Relaxed structures from a DFT study of randomly placed Al atoms on Ni sites in NiAl (Pm-3m); 6.1 per 100 lattice sites, or 12% of the Ni sites

They can include metastable forms, forms that only their symmetry keeps from distorting, and reference structures, such as a clean host or a free molecule. Many lattices were held, and may come from another functional. Learned potentials proposed many of the starting structures, and made any amorphous part.

A periodic cell (119 Al and 93 Ni atoms), relaxed in PBEsol with the lattice free:
212
Lattice="-0.0076 -11.5244 5.8472 2.8927 -5.7593 -11.6922 14.4461 2.8868 2.9154" pbc="T T T"
Al 10.14 -4.338 -10.181
Al 4.437 -7.171 -10.124
Ni 2.828 -8.698 -8.828
Ni 2.805 -5.819 -8.769
Ni 8.751 -5.81 -8.758
Ni 11.568 -5.792 -8.764
Ni 5.793 -8.646 -8.668
Ni 17.246 -3.04 -8.676
Ni 5.799 -5.778 -8.603
Al 4.189 -7.302 -7.373
Al 7.352 -7.285 -7.361
Al 4.169 -4.352 -7.442
Al 7.374 -4.322 -7.395
Al 4.272 -12.826 -7.253
Al 7.263 -10.07 -7.258
Al 10.171 -7.228 -7.308
Al 13.021 -7.217 -7.339
Al 10.167 -4.334 -7.33
Al 4.307 -10.068 -7.238
Al 12.955 -4.423 -7.22
Al 15.792 -4.344 -7.112
Al 5.743 -14.472 -5.886
Ni 2.958 -14.417 -5.855
Ni 11.577 -11.468 -5.851
Ni 8.728 -8.647 -5.855
Ni 11.625 -8.626 -5.88
Ni 5.751 -8.496 -5.864
Ni 2.909 -5.769 -5.877
Al 5.734 -5.832 -5.895
Ni 8.696 -5.794 -5.899
Ni 3.016 -2.866 -5.859
Al 5.677 -2.901 -5.873
Ni 8.681 -2.869 -5.874
Ni 5.771 -11.553 -5.811
Ni 2.843 -11.475 -5.783
Ni 14.426 -8.684 -5.822
Ni 2.83 -8.65 -5.847
Ni 11.582 -5.829 -5.841
Ni 14.406 -5.83 -5.788
Ni 11.597 -2.906 -5.845
Ni 14.39 -2.827 -5.832
Ni 8.714 -11.495 -5.721
Al 7.168 -9.999 -4.498
Al 10.237 -9.985 -4.461
Al 10.191 -4.382 -4.479
Al 10.174 -1.407 -4.533
Al 7.213 -12.979 -4.364
Al 10.199 -13.035 -4.421
Al 12.958 -12.849 -4.44
Al 13.018 -10.075 -4.361
Al 4.308 -10.043 -4.4
Al 10.139 -7.207 -4.38
Al 13.004 -7.221 -4.37
Al 15.868 -7.208 -4.366
Al 7.344 -4.387 -4.443
Al 1.427 -4.317 -4.447
Al 12.998 -4.312 -4.373
Al 15.833 -4.324 -4.358
Al 12.987 -1.401 -4.365
Al 15.859 -1.415 -4.374
Al 4.263 -15.945 -4.314
Al 7.259 -15.919 -4.266
Al 4.275 -12.886 -4.334
Al 15.819 -10.017 -4.262
Al 4.204 -7.265 -4.345
Al 7.37 -7.251 -4.349
Al 4.175 -4.359 -4.279
Ni 5.844 -5.739 -3.124
Ni 5.917 -2.873 -3.098
Ni 2.898 -14.377 -2.978
Ni 2.826 -11.458 -2.957
Ni 5.871 -11.487 -2.99
Ni 5.826 -8.622 -3.026
Ni 11.563 -5.764 -2.962
Ni 11.457 -2.838 -2.965
Al 14.376 -14.463 -2.927
Ni 5.742 -14.437 -2.879
Ni 11.705 -14.433 -2.938
Ni 8.705 -14.341 -2.94
Ni 14.443 -11.588 -2.899
Ni 11.506 -11.506 -2.927
Al 8.744 -11.433 -2.939
Ni 8.705 -8.752 -2.923
Ni 11.593 -8.622 -2.918
Ni 14.415 -8.616 -2.881
Ni 8.708 -5.66 -2.907
Ni 14.421 -5.75 -2.929
Al 8.694 -2.868 -2.875
Ni 2.903 -2.846 -2.882
Ni 14.428 -2.85 -2.949
Ni 2.868 -8.595 -2.779
Ni 2.862 -5.795 -2.793
Al 1.35 -4.269 -1.675
Al 4.258 -12.864 -1.574
Al 1.354 -10.07 -1.628
Al 4.414 -10.128 -1.596
Al 1.232 -7.188 -1.569
Al 4.523 -7.155 -1.641
Al 4.457 -4.218 -1.584
Al 10.211 -13.052 -1.469
Al 7.22 -12.962 -1.517
Al 13.009 -10.075 -1.477
Al 15.863 -10.068 -1.466
Al 7.137 -9.968 -1.45
Al 7.245 -7.174 -1.51
Al 10.133 -7.182 -1.507
Al 12.988 -7.179 -1.482
Al 15.849 -7.152 -1.472
Al 12.973 -4.294 -1.529
Al 15.866 -4.295 -1.49
Al 1.459 -1.427 -1.489
Al 12.987 -1.411 -1.536
Al 12.953 -12.889 -1.394
Al 15.908 -12.915 -1.399
Al 10.227 -9.968 -1.419
Al 7.138 -4.41 -1.394
Al 10.218 -4.385 -1.42
Al 4.333 -1.481 -1.402
Al 7.05 -1.474 -1.323
Al 10.263 -1.433 -1.338
Ni 8.71 -11.501 -0.194
Ni 5.733 -11.58 -0.067
Ni 2.825 -11.449 -0.063
Al 2.91 -8.63 -0.115
Ni 8.682 -8.578 -0.078
Ni 8.713 -5.751 -0.067
Al 2.888 -5.661 -0.137
Ni 14.36 -5.709 -0.085
Ni 8.668 -2.896 -0.144
Ni 14.368 -2.862 -0.098
Ni 8.675 -0.076 -0.1
Ni 14.413 0.031 -0.114
Ni 11.521 -11.491 -0.038
Ni 14.434 -11.503 0.012
Ni 14.398 -8.654 0
Ni 11.592 -8.569 0.005
Ni 5.602 -5.751 0.035
Ni 11.577 -5.751 0.003
Ni 2.792 -3.017 -0.003
Ni 11.583 -2.916 0.005
Ni 2.887 0.036 0.039
Ni 11.576 0.01 0.039
Ni 5.604 -8.569 0.076
Ni 5.728 -2.939 0.08
Ni 5.735 -0.043 0.134
Al 7.256 -10.07 1.212
Al 7.252 -12.87 1.326
Al 7.284 -7.112 1.34
Al 13.052 1.447 1.308
Al 12.931 -10.121 1.391
Al 15.939 -10.124 1.386
Al 10.118 -9.99 1.363
Al 12.965 -7.117 1.413
Al 7.254 -4.327 1.443
Al 10.087 -4.319 1.434
Al 12.953 -1.485 1.391
Al 10.028 1.315 1.392
Al 1.535 -13.027 1.498
Al 4.345 -10.199 1.468
Al 10.089 -7.19 1.452
Al 1.475 -7.122 1.527
Al 12.983 -4.315 1.466
Al 4.317 -1.48 1.511
Al 7.26 -1.479 1.469
Al 10.099 -1.462 1.458
Al 4.294 -12.886 1.551
Al 1.605 -10.123 1.595
Al 4.3 -7.119 1.584
Al 4.364 -4.276 1.604
Al 1.485 -4.347 1.689
Ni 11.571 -8.645 2.841
Ni 5.965 -11.452 2.884
Ni 11.396 -11.484 2.886
Ni 14.441 -11.398 2.908
Al 5.884 -8.673 2.917
Ni 8.523 -8.741 2.919
Ni 5.851 -5.812 2.934
Ni 8.661 -5.762 2.909
Ni 11.505 -5.751 2.886
Ni 5.861 -2.911 2.93
Ni 8.691 -2.892 2.915
Ni 11.513 -2.876 2.858
Ni 14.542 -2.756 2.944
Ni 11.644 0.073 2.896
Ni 2.919 -11.543 3.024
Al 8.645 -11.457 3.011
Al 14.459 -8.626 2.965
Al 14.431 -0.011 3.021
Ni 2.932 -8.65 3.116
Ni 2.914 -5.769 3.066
Ni 14.547 -5.849 3.081
Al 12.918 -4.252 4.248
Al 1.339 -10.264 4.42
Al 4.41 -10.251 4.414
Al 12.879 -10.125 4.383
Al 10.076 -7.19 4.357
Al 12.782 -7.212 4.356
Al 7.251 -4.322 4.38
Al 10.113 -4.332 4.369
Al 12.882 -1.522 4.444
Al 10.177 -9.965 4.45
Al 4.412 -7.08 4.459
Al 7.294 -7.14 4.484
Al 7.196 -10.069 4.645
Ni 14.393 -8.581 5.672
Al 14.368 -5.738 5.802
Ni 14.367 -2.957 5.83
Ni 5.682 -8.65 5.892
Ni 8.724 -8.637 5.873
Ni 11.642 -5.711 5.871
Ni 11.512 -8.606 5.979
Al 13.006 -7.219 7.361

A periodic cell (119 Al and 93 Ni atoms), relaxed in PBEsol with the lattice free:
212
Lattice="-2.902 5.8265 -11.5224 2.8995 -11.6529 -5.7605 -14.4718 -2.9045 -0.005" pbc="T T T"
Ni -0.033 -5.812 -17.073
Al -10.243 -7.157 -15.872
Al -7.115 -7.185 -15.892
Al -12.97 -7.142 -15.887
Al -7.308 -4.452 -15.901
Al -4.202 -4.525 -15.86
Al -1.528 -4.245 -15.915
Al -4.32 -7.292 -15.808
Al -11.627 -2.917 -14.458
Ni -8.594 -2.854 -14.475
Al -8.698 -8.683 -14.398
Ni -8.664 -5.852 -14.449
Ni -14.531 -5.817 -14.449
Ni -2.76 -5.829 -14.374
Al -0.014 -5.768 -14.399
Ni -5.774 -5.701 -14.402
Ni -11.596 -5.562 -14.446
Al -5.734 -2.93 -14.399
Ni -2.999 -2.89 -14.414
Ni -14.487 -2.846 -14.444
Ni -11.625 -8.705 -14.292
Al -13.037 -10.375 -12.998
Al -4.312 -7.258 -12.971
Al -13.038 -7.027 -12.999
Al -10.178 -7.043 -13.008
Al -1.479 -1.453 -12.965
Al -1.47 -7.357 -12.899
Al -7.158 -7.177 -12.915
Al -13.134 -4.361 -12.887
Al -10.055 -4.361 -12.904
Al -7.286 -4.415 -12.896
Al -4.24 -4.448 -12.876
Al -1.51 -4.272 -12.884
Al -13.159 -1.579 -12.854
Al -10.015 -1.599 -12.9
Al -16.008 -1.533 -12.852
Al -4.27 -1.387 -12.863
Al -7.137 1.511 -12.878
Al -4.332 1.453 -12.943
Al -7.203 -1.462 -12.805
Ni -8.818 -8.692 -11.725
Al -11.629 -8.685 -11.642
Ni -5.774 -8.667 -11.571
Ni 0.126 -5.808 -11.639
Ni -5.75 -2.954 -11.58
Ni -14.465 0.002 -11.594
Ni -8.739 0.03 -11.612
Ni 0.036 -8.774 -11.531
Ni -2.881 -8.742 -11.521
Ni -2.849 -5.868 -11.488
Ni -14.537 -5.767 -11.489
Ni -11.584 -5.773 -11.483
Ni -8.687 -5.814 -11.478
Ni -5.754 -5.797 -11.494
Ni -11.562 -2.874 -11.512
Ni -8.631 -2.945 -11.454
Ni -2.915 -2.889 -11.463
Al -11.565 -0.055 -11.485
Ni -5.771 0.003 -11.479
Ni -8.636 2.907 -11.491
Ni -5.768 2.882 -11.484
Ni -2.923 2.877 -11.475
Ni -14.551 -2.962 -11.45
Ni -2.915 -0.011 -11.433
Ni -14.54 2.901 -11.441
Ni -11.602 2.902 -11.314
Al -4.356 -10.059 -10.177
Al -7.299 -10.005 -10.233
Al -13.051 -10.263 -10.062
Al -10.165 -10.159 -10.127
Al -7.246 -7.255 -10.11
Al -4.321 -7.278 -10.091
Al -1.399 -7.296 -10.114
Al -13.091 -7.167 -10.068
Al -10.089 -7.224 -10.064
Al -10.117 -4.351 -10.056
Al -4.333 -4.361 -10.069
Al -1.444 -4.378 -10.095
Al -13.037 -4.35 -10.061
Al -7.2 -4.35 -10.063
Al -15.907 1.357 -10.083
Al -9.974 1.468 -10.056
Al -4.398 4.266 -10.084
Al -13.109 -1.558 -10.008
Al -10.025 -1.539 -9.998
Al -7.202 -1.464 -10.045
Al -4.378 -1.483 -10.038
Al -1.494 -1.468 -10.041
Al -13.191 1.446 -10.045
Al -7.218 1.444 -10.044
Al -4.365 1.427 -10.043
Al -1.471 1.439 -10.05
Ni -11.607 -8.692 -8.77
Ni -11.558 0.01 -8.791
Al -5.883 -11.68 -8.663
Ni -8.706 -8.764 -8.661
Ni 0.049 -8.769 -8.663
Ni -5.844 -8.737 -8.684
Ni -8.686 -5.852 -8.673
Ni -2.845 -5.869 -8.714
Ni -11.572 -5.805 -8.676
Ni -5.796 -5.826 -8.693
Ni 0.057 -5.795 -8.72
Ni -11.487 -11.674 -8.647
Al -8.71 -11.644 -8.624
Ni -2.851 -8.834 -8.568
Ni -14.525 -2.939 -8.623
Ni -11.572 -2.913 -8.638
Ni -8.635 -2.909 -8.601
Ni -2.906 -2.92 -8.639
Ni -0.044 -2.895 -8.649
Ni -14.474 -0.07 -8.636
Ni -8.683 0.006 -8.626
Ni -5.812 -0.002 -8.612
Ni -2.912 0.015 -8.641
Ni -8.705 2.95 -8.595
Ni -5.798 2.886 -8.598
Ni -2.933 2.886 -8.641
Ni -5.781 -2.919 -8.498
Al -1.336 -7.199 -7.357
Al -13.012 -10.174 -7.253
Al -13.022 -7.249 -7.26
Al -4.394 -7.217 -7.298
Al -7.303 -4.466 -7.29
Al -4.232 -4.47 -7.301
Al -13.051 -4.381 -7.253
Al -1.432 -4.372 -7.252
Al -1.2 -10.24 -7.228
Al 1.496 -10.225 -7.207
Al -10.239 -10.06 -7.183
Al -4.457 -10.092 -7.192
Al -10.161 -7.264 -7.246
Al -7.247 -7.246 -7.231
Al -10.146 -4.376 -7.241
Al -13.021 -1.493 -7.212
Al -10.151 -1.452 -7.21
Al -1.473 -1.473 -7.213
Al -7.289 -1.372 -7.211
Al -4.293 -1.388 -7.235
Al -13.003 1.256 -7.221
Al -10.084 1.38 -7.161
Al -4.357 1.429 -7.181
Al -1.469 1.413 -7.204
Al -7.238 1.45 -7.181
Al -10.22 -13.195 -7.132
Al -7.268 -10.003 -7.114
Ni -5.806 -11.686 -5.897
Ni -8.707 -11.569 -5.906
Ni -2.858 -11.538 -5.923
Ni 0.01 -5.803 -5.853
Ni 0.082 -11.733 -5.751
Ni -11.623 -11.631 -5.819
Ni -11.651 -8.68 -5.781
Al -2.758 -8.728 -5.835
Ni -0.079 -8.654 -5.788
Ni -2.819 -5.906 -5.831
Ni -11.624 -5.788 -5.781
Ni -8.718 -5.824 -5.814
Ni -11.619 -2.965 -5.839
Al -5.754 -3.025 -5.797
Ni -14.529 -2.929 -5.827
Ni -8.635 -2.947 -5.833
Ni -2.894 -2.94 -5.824
Ni -0.024 -2.932 -5.824
Ni -14.476 -0.022 -5.755
Ni -2.875 -0.012 -5.758
Ni -8.718 -8.702 -5.675
Ni -5.741 -8.649 -5.743
Ni -5.771 -5.667 -5.707
Ni -11.58 -0.033 -5.649
Ni -8.729 -0.014 -5.612
Ni -5.783 -0.041 -5.625
Al -10.194 -7.22 -4.455
Al -10.264 -10.21 -4.424
Al -7.144 -10.216 -4.408
Al -13.112 -7.308 -4.405
Al -7.232 -7.226 -4.448
Al -4.331 -7.202 -4.423
Al -10.128 -4.354 -4.387
Al -13.114 -4.334 -4.432
Al -13.099 -1.559 -4.389
Al -10.203 -1.636 -4.443
Al -7.279 -1.543 -4.37
Al -4.248 1.509 -4.381
Al 1.425 -7.253 -4.335
Al -1.315 -7.113 -4.315
Al -7.436 -4.399 -4.29
Al -4.114 -4.384 -4.32
Al -1.404 -4.348 -4.324
Al -4.191 -1.496 -4.322
Al -1.416 -1.501 -4.334
Al -1.424 1.416 -4.317
Ni -5.778 -2.989 -2.953
Ni -14.467 -2.955 -2.898
Ni -11.624 -2.992 -2.868
Ni -2.835 -2.922 -2.854
Ni -8.731 -2.807 -2.869
Ni -2.844 -0.061 -2.887
Al -5.777 0.03 -2.878
Ni -2.908 -5.906 -2.835
Al -11.661 -5.797 -2.822
Al -5.772 -5.76 -2.842
Ni 0.026 -5.788 -2.837
Ni 0.105 -2.918 -2.842
Ni -8.691 -5.963 -2.722
Al -10.119 -4.256 -1.401
Al -7.28 -4.218 -1.405
Al -4.255 -1.531 -1.381
Al -1.409 -1.484 -1.421
Al -13.142 -4.293 -1.31
Al -10.194 -1.589 -1.307
Al -7.215 -1.563 -1.337

A periodic cell (119 Al and 93 Ni atoms), relaxed in PBEsol with the lattice free:
212
Lattice="-0.0171 -5.7505 11.6867 -8.6956 8.6459 5.8655 -11.571 -8.6377 -2.9108" pbc="T T T"
Al -12.809 -7.164 -1.517
Al -10.153 -7.149 -1.359
Al -7.449 -4.381 -1.175
Ni -14.447 -5.885 -0.08
Ni -5.836 -2.875 -0.15
Ni -8.826 -2.851 0.042
Ni -11.675 -8.635 0.093
Ni -11.629 -5.785 0.122
Ni -8.845 -5.803 0.185
Al -4.449 -1.431 1.29
Al -1.208 -1.343 1.277
Al -4.384 -4.405 1.361
Al -7.382 -1.433 1.371
Al -7.348 -4.366 1.462
Al -15.904 -4.306 1.487
Al -13.08 -4.298 1.513
Al -13.066 -1.416 1.517
Al -10.192 -1.4 1.55
Al -10.199 -7.227 1.557
Al -13.007 -7.107 1.631
Al -10.208 -4.27 1.569
Al -2.777 -2.835 2.814
Ni -8.703 -8.65 2.91
Ni -8.747 -5.76 2.943
Ni -8.631 -2.811 2.938
Al -17.323 0.008 2.939
Al -2.834 0.056 2.873
Ni -11.608 -8.614 3.006
Ni -14.486 -5.697 3.032
Ni -11.616 -5.693 2.998
Ni -5.822 -5.562 3.043
Ni -14.503 -2.865 2.965
Al -5.85 -2.918 3.035
Ni -17.296 -2.814 3.014
Ni -11.652 -2.818 2.966
Ni -11.609 0.012 2.998
Ni -8.532 0.007 3.006
Al -5.888 0.022 3.026
Ni -14.692 0.141 3.028
Ni -5.811 2.786 2.956
Ni -8.615 2.859 2.991
Al -10.146 -10.081 4.33
Al -7.304 -7.254 4.297
Al -13.043 -10.091 4.432
Al -13.068 -7.168 4.431
Al -10.171 -7.175 4.373
Al -13.062 -4.273 4.431
Al -10.203 -4.275 4.403
Al -7.489 -4.335 4.444
Al -4.133 -4.349 4.431
Al -13.071 -1.412 4.422
Al -10.156 -1.425 4.413
Al -10.116 1.449 4.425
Al -10.079 4.319 4.402
Al -7.175 4.308 4.405
Al -15.917 -4.301 4.463
Al -18.825 -1.481 4.535
Al -15.859 -1.482 4.536
Al -12.958 1.384 4.485
Al -7.295 1.533 4.545
Al -4.317 1.585 4.54
Al -12.84 4.367 4.5
Al -7.398 -1.461 4.616
Al -4.301 -1.441 4.6
Al -1.357 -1.429 4.56
Al -16.033 1.44 4.678
Ni -11.577 -11.624 5.773
Ni -8.732 -8.652 5.789
Ni -14.47 -8.65 5.85
Ni -11.596 -8.613 5.759
Ni -8.739 -5.79 5.842
Ni -11.636 -5.727 5.826
Al -5.746 -5.745 5.794
Ni -5.785 -3.032 5.771
Ni -5.789 0.02 5.798
Ni -14.451 2.923 5.756
Ni -8.603 5.753 5.836
Ni -14.488 -5.764 5.887
Ni -17.353 -2.856 5.921
Ni -14.453 -2.884 5.928
Ni -11.605 -2.861 5.864
Ni -8.776 -2.913 5.937
Ni -2.879 -2.873 5.877
Ni -17.448 -0.002 5.945
Ni -11.556 -0.003 5.876
Ni -8.718 0.033 5.922
Ni -2.903 0.016 5.888
Ni -14.474 0.051 5.912
Ni -11.535 2.888 5.878
Ni -8.652 2.924 5.868
Ni -5.775 2.938 5.918
Ni -11.535 5.817 6.044
Al -10.204 -10.1 7.137
Al -12.936 -9.997 7.226
Al -10.258 -7.168 7.191
Al -7.334 -7.204 7.18
Al -9.999 4.271 7.228
Al -15.933 -7.228 7.301
Al -13.054 -7.226 7.312
Al -15.929 -4.335 7.318
Al -13.033 -4.333 7.309
Al -10.192 -4.34 7.301
Al -1.501 -4.302 7.253
Al -15.913 -1.409 7.33
Al -13.014 -1.428 7.297
Al -10.156 -1.437 7.306
Al -7.24 -1.447 7.327
Al -4.377 -1.448 7.349
Al -13.016 1.472 7.293
Al -10.123 1.459 7.314
Al -7.228 1.467 7.325
Al -7.33 -4.305 7.369
Al -4.29 -4.265 7.408
Al -18.846 -1.448 7.365
Al -4.364 1.443 7.357
Al -15.926 1.485 7.385
Al -7.202 4.36 7.351
Al -4.276 -7.112 7.459
Ni -11.565 -11.442 8.726
Ni -8.543 -11.39 8.73
Ni -8.738 -5.921 8.703
Ni -17.356 -5.803 8.744
Ni -14.512 -5.817 8.729
Ni -11.599 -5.818 8.732
Ni -14.485 -2.892 8.727
Ni -8.708 -2.888 8.74
Ni -17.328 -2.837 8.735
Ni -8.668 0.041 8.732
Ni -5.857 0.012 8.74
Ni -14.474 0.05 8.719
Ni -11.513 3.011 8.709
Ni -14.49 -8.767 8.758
Ni -11.458 -8.673 8.768
Al -8.789 -8.683 8.779
Ni -5.911 -5.878 8.754
Ni -2.754 -5.755 8.801
Ni -11.585 -2.896 8.811
Ni -5.852 -2.909 8.768
Ni -11.558 0.009 8.777
Ni -8.65 2.925 8.757
Ni -5.816 2.887 8.787
Ni -8.83 5.789 8.812
Al -5.902 -8.6 8.907
Ni -2.883 -2.893 8.885
Al -13.001 1.504 10.001
Al -13.096 -4.422 10.101
Al -10.104 -4.417 10.087
Al -18.696 -4.26 10.121
Al -13.121 -1.432 10.068
Al -10.053 -1.419 10.078
Al -4.443 -1.379 10.115
Al -10.048 1.524 10.147
Al -15.919 -7.214 10.203
Al -13.042 -7.231 10.2
Al -4.447 -4.389 10.15
Al -15.912 -4.337 10.168
Al -7.308 -4.293 10.217
Al -1.396 -4.329 10.246
Al -15.897 -1.419 10.164
Al -7.28 -1.444 10.227
Al -7.24 1.429 10.228
Al -7.233 4.332 10.228
Al -12.977 -10.011 10.317
Al -10.279 -7.138 10.342
Al -4.231 -7.116 10.276
Al -10.046 4.25 10.327
Al -10.26 -10.144 10.378
Al -7.397 -7.049 10.373
Ni -14.459 -5.782 11.627
Ni -14.347 -2.883 11.623
Ni -8.889 -2.888 11.638
Ni -17.345 -2.835 11.589
Ni -5.763 -2.84 11.628
Al -2.912 -2.805 11.649
Al -11.607 0.049 11.65
Ni -14.461 -8.622 11.682
Ni -17.466 -5.77 11.728
Ni -8.817 -5.673 11.736
Ni -5.865 -5.727 11.689
Ni -11.625 -5.636 11.733
Al -11.583 -2.95 11.661
Ni -5.78 -0.063 11.663
Ni -8.78 -0.023 11.672
Ni -14.325 0.138 11.665
Ni -11.624 2.76 11.732
Ni -8.704 5.716 11.741
Ni -11.636 -8.601 11.781
Ni -2.898 -5.658 11.788
Ni -8.634 2.859 11.777
Al -15.909 -4.308 12.928
Al -15.913 -1.428 12.904
Al -15.857 -7.243 13.084
Al -7.347 -4.209 13.051
Al -4.489 -4.243 13.084
Al -7.25 -1.458 13.129
Al -7.162 1.333 13.051
Al -13.11 -4.437 13.226
Al -18.724 -4.093 13.16
Al -13.092 -1.44 13.192
Al -4.413 -1.401 13.24
Al -10.075 1.441 13.176
Al -10.106 -4.369 13.329
Al -10.029 -1.467 13.281
Ni -20.002 -5.706 14.485
Ni -11.662 -2.862 14.596
Ni -11.579 -0.017 14.56
Ni -8.659 0.028 14.627
Ni -5.79 -0.01 14.593
Al -8.548 2.904 14.625
Al -14.631 -2.884 14.76
Al -7.171 1.267 16.075
Al -10.148 1.387 16.133
